Relaxed surfaces of YPd5Hg2 (I4/mmm)

Miller indices refer to the conventional cell with roughly a = 4.2 Å, c = 15.8 Å. A slab's termination, or an adsorbate's site, needn't be the most stable one. Unless it was free, the lattice is the bulk crystal's, which may come from another functional.

A (001) slab (2 Hg, 5 Pd and 1 Y atoms), relaxed in RPBE:
8
Lattice="4.3082 0 0 0 4.3082 0 0 0 23.1896" pbc="T T F"
Hg 0 0 7.765
Pd 2.154 0 9.635
Pd 0 2.154 9.635
Pd 0 0 11.595
Y 2.154 2.154 11.595
Pd 2.154 0 13.554
Pd 0 2.154 13.554
Hg 0 0 15.425

A (001) slab with H added as an adsorbate (1 H, 4 Hg, 10 Pd and 2 Y atoms), relaxed in RPBE with the first 10 atoms held:
17
Lattice="4.3082 4.3082 0 -4.3082 4.3082 0 0 0 23.1896" pbc="T T F"
Hg 0 0 6.515
Hg 0 4.308 6.515
Pd 0 2.154 8.385
Pd -2.154 4.308 8.385
Pd 2.154 4.308 8.385
Pd 0 6.462 8.385
Pd 0 0 10.345
Y -2.154 2.154 10.345
Y 2.154 2.154 10.345
Pd 0 4.308 10.345
Pd -2.131 4.307 12.32
Pd 0.001 6.439 12.32
Pd -0.005 2.173 12.411
Pd 2.136 4.313 12.411
H -1.725 1.725 12.622
Hg -4.199 4.199 14.233
Hg -0.038 4.346 14.272

A (001) slab with H added as an adsorbate (1 H, 4 Hg, 10 Pd and 2 Y atoms), relaxed in RPBE with the first 10 atoms held:
17
Lattice="4.3082 4.3082 0 -4.3082 4.3082 0 0 0 23.1896" pbc="T T F"
Hg 0 0 6.515
Hg 0 4.308 6.515
Pd 0 2.154 8.385
Pd -2.154 4.308 8.385
Pd 2.154 4.308 8.385
Pd 0 6.462 8.385
Pd 0 0 10.345
Y -2.154 2.154 10.345
Y 2.154 2.154 10.345
Pd 0 4.308 10.345
Pd 0.013 6.462 12.322
Pd 0.001 2.154 12.412
Pd 2.138 4.217 12.373
Pd -2.17 4.399 12.373
H 1.822 2.154 12.648
Hg -0.04 4.366 14.241
Hg -0.04 8.559 14.241

A (001) slab with H added as an adsorbate (1 H, 4 Hg, 10 Pd and 2 Y atoms), relaxed in RPBE with the first 10 atoms held:
17
Lattice="4.3082 4.3082 0 -4.3082 4.3082 0 0 0 23.1896" pbc="T T F"
Hg 0 0 6.515
Hg 0 4.308 6.515
Pd 0 2.154 8.385
Pd -2.154 4.308 8.385
Pd 2.154 4.308 8.385
Pd 0 6.462 8.385
Pd 0 0 10.345
Y -2.154 2.154 10.345
Y 2.154 2.154 10.345
Pd 0 4.308 10.345
Pd 0.065 2.154 12.376
Pd 2.154 4.243 12.376
Pd -2.154 4.374 12.376
Pd -0.065 6.462 12.376
H 2.154 2.154 12.653
Hg 0 0 14.245
Hg 0 4.308 14.245

A (001) slab with H added as an adsorbate (1 H, 4 Hg, 10 Pd and 2 Y atoms), relaxed in RPBE with the first 10 atoms held:
17
Lattice="4.3082 4.3082 0 -4.3082 4.3082 0 0 0 23.1896" pbc="T T F"
Hg 0 0 6.515
Hg 0 4.308 6.515
Pd 0 2.154 8.385
Pd -2.154 4.308 8.385
Pd 2.154 4.308 8.385
Pd 0 6.462 8.385
Pd 0 0 10.345
Y -2.154 2.154 10.345
Y 2.154 2.154 10.345
Pd 0 4.308 10.345
Pd -2.112 4.317 12.271
Pd 2.112 4.317 12.271
Pd 0 6.456 12.303
Pd 0 2.287 12.475
Hg 0 8.571 14.015
H 0 2.03 14.168
Hg 0 4.502 14.252
